Relaxed surfaces of Ru3BiSb5 (Pmn21)

Miller indices refer to the conventional cell with roughly a = 9.7 Å, b = 6.0 Å, c = 6.7 Å. A slab's termination, or an adsorbate's site, needn't be the most stable one. Unless it was free, the lattice is the bulk crystal's, which may come from another functional.

A (310) slab (6 Bi, 18 Ru and 30 Sb atoms), relaxed in RPBE:
54
Lattice="6.8333 0 0 0 20.7666 0 0 0 21.337" pbc="T T F"
Bi 5.839 7.341 7.178
Sb 5.796 0.422 7.343
Sb 4.411 17.79 7.253
Sb 4.418 3.856 7.398
Sb 4.466 10.778 7.353
Sb 5.792 14.285 7.354
Ru 6.751 2.825 7.937
Ru 3.513 13.158 7.941
Ru 3.473 6.256 7.992
Ru 6.788 9.789 7.979
Ru 6.637 16.702 7.994
Ru 3.483 20.145 7.966
Bi 2.388 15.63 8.065
Sb 2.407 1.779 8.201
Sb 1.021 5.204 8.185
Sb 2.456 8.687 8.157
Sb 0.976 12.203 8.162
Sb 0.952 19.097 8.154
Sb 4.466 5.435 10.225
Sb 5.861 8.902 10.2
Sb 4.471 12.458 10.202
Sb 4.409 19.279 10.204
Bi 5.846 1.961 10.282
Sb 5.804 15.839 10.273
Ru 6.784 11.4 10.641
Ru 6.825 18.291 10.612
Ru 3.367 0.934 10.696
Ru 0.055 4.485 10.678
Ru 3.472 7.849 10.659
Ru 3.408 14.81 10.725
Sb 2.445 3.433 11.137
Sb 1.05 6.9 11.112
Bi 2.429 10.374 11.055
Sb 0.992 13.822 11.133
Sb 2.387 17.262 11.064
Sb 1.054 20.643 11.135
Sb 5.824 10.556 13.136
Sb 4.393 0.132 13.175
Sb 5.873 3.647 13.18
Sb 4.437 7.131 13.152
Sb 4.369 14.004 13.183
Ru 0.056 6.078 13.345
Ru 3.22 16.399 13.343
Bi 5.804 17.471 13.272
Ru 3.371 2.545 13.358
Ru 3.334 9.51 13.4
Ru 0.067 12.956 13.371
Ru 0.097 19.943 13.396
Sb 1.002 8.479 13.939
Sb 1.049 1.556 13.984
Sb 2.379 11.912 13.994
Sb 2.375 18.816 13.983
Sb 0.995 15.311 14.084
Bi 2.422 4.994 14.159

A (310) slab with H added as an adsorbate (6 Bi, 1 H, 18 Ru and 30 Sb atoms), relaxed in RPBE with the first 30 atoms held:
55
Lattice="6.8333 0 0 0 20.7666 0 0 0 21.337" pbc="T T F"
Bi 5.839 7.341 5.928
Sb 4.411 17.79 6.003
Sb 5.796 0.422 6.093
Sb 4.418 3.856 6.148
Sb 4.466 10.778 6.103
Sb 5.792 14.285 6.104
Ru 6.751 2.825 6.687
Ru 3.473 6.256 6.742
Ru 6.788 9.789 6.729
Ru 3.513 13.158 6.691
Ru 6.637 16.702 6.744
Ru 3.483 20.145 6.716
Bi 2.388 15.63 6.815
Sb 1.021 5.204 6.935
Sb 2.456 8.687 6.907
Sb 0.976 12.203 6.912
Sb 0.952 19.097 6.904
Sb 2.407 1.779 6.951
Sb 5.861 8.902 8.95
Bi 5.846 1.961 9.032
Sb 4.466 5.435 8.975
Sb 4.471 12.458 8.952
Sb 5.804 15.839 9.023
Sb 4.409 19.279 8.954
Ru 3.367 0.934 9.446
Ru 0.055 4.485 9.428
Ru 3.472 7.849 9.409
Ru 6.784 11.4 9.391
Ru 6.825 18.291 9.362
Ru 3.408 14.81 9.475
Sb 1.051 6.896 9.844
Bi 2.427 10.378 9.779
Sb 2.385 17.262 9.815
Sb 2.45 3.435 9.895
Sb 0.991 13.826 9.878
Sb 1.055 20.642 9.885
Sb 4.394 0.125 11.929
Sb 5.865 3.641 11.933
Sb 5.868 10.526 11.876
Sb 4.397 14.002 11.92
Sb 4.45 7.099 11.974
Bi 5.812 17.459 12.032
Ru 3.372 2.534 12.114
Ru 0.078 6.064 12.085
Ru 0.086 12.939 12.123
Ru 3.224 16.386 12.085
Ru 0.096 19.932 12.142
Ru 3.411 9.459 12.241
Sb 1.048 8.448 12.648
Sb 2.405 11.881 12.637
Sb 1.047 1.547 12.724
Sb 2.379 18.809 12.721
Bi 2.435 4.98 12.939
Sb 1.001 15.293 12.854
H 3.971 9.308 13.761

A (310) slab with H added as an adsorbate (6 Bi, 1 H, 18 Ru and 30 Sb atoms), relaxed in RPBE with the first 30 atoms held:
55
Lattice="6.8333 0 0 0 20.7666 0 0 0 21.337" pbc="T T F"
Bi 5.839 7.341 5.928
Sb 4.411 17.79 6.003
Sb 5.796 0.422 6.093
Sb 4.418 3.856 6.148
Sb 4.466 10.778 6.103
Sb 5.792 14.285 6.104
Ru 6.751 2.825 6.687
Ru 3.473 6.256 6.742
Ru 6.788 9.789 6.729
Ru 3.513 13.158 6.691
Ru 6.637 16.702 6.744
Ru 3.483 20.145 6.716
Bi 2.388 15.63 6.815
Sb 1.021 5.204 6.935
Sb 2.456 8.687 6.907
Sb 0.976 12.203 6.912
Sb 0.952 19.097 6.904
Sb 2.407 1.779 6.951
Sb 5.861 8.902 8.95
Bi 5.846 1.961 9.032
Sb 4.466 5.435 8.975
Sb 4.471 12.458 8.952
Sb 5.804 15.839 9.023
Sb 4.409 19.279 8.954
Ru 3.367 0.934 9.446
Ru 0.055 4.485 9.428
Ru 3.472 7.849 9.409
Ru 6.784 11.4 9.391
Ru 6.825 18.291 9.362
Ru 3.408 14.81 9.475
Sb 2.437 3.416 9.828
Bi 2.426 10.372 9.802
Sb 2.387 17.264 9.806
Sb 1.062 6.894 9.872
Sb 0.993 13.823 9.878
Sb 1.05 20.649 9.881
H 3.814 4.19 11.673
Sb 4.415 0.173 11.938
Sb 6.009 3.61 11.93
Sb 4.402 7.121 11.933
Sb 5.816 10.57 11.889
Sb 4.374 14.023 11.938
Bi 5.807 17.497 12.036
Ru 3.415 2.648 12.1
Ru 0.053 6.09 12.096
Ru 3.332 9.518 12.148
Ru 0.067 12.969 12.121
Ru 3.226 16.419 12.09
Ru 0.109 19.972 12.153
Sb 0.991 8.501 12.685
Sb 2.381 11.929 12.731
Sb 2.396 18.845 12.711
Sb 1.12 1.538 12.77
Sb 0.998 15.33 12.821
Bi 2.354 5.078 13.193
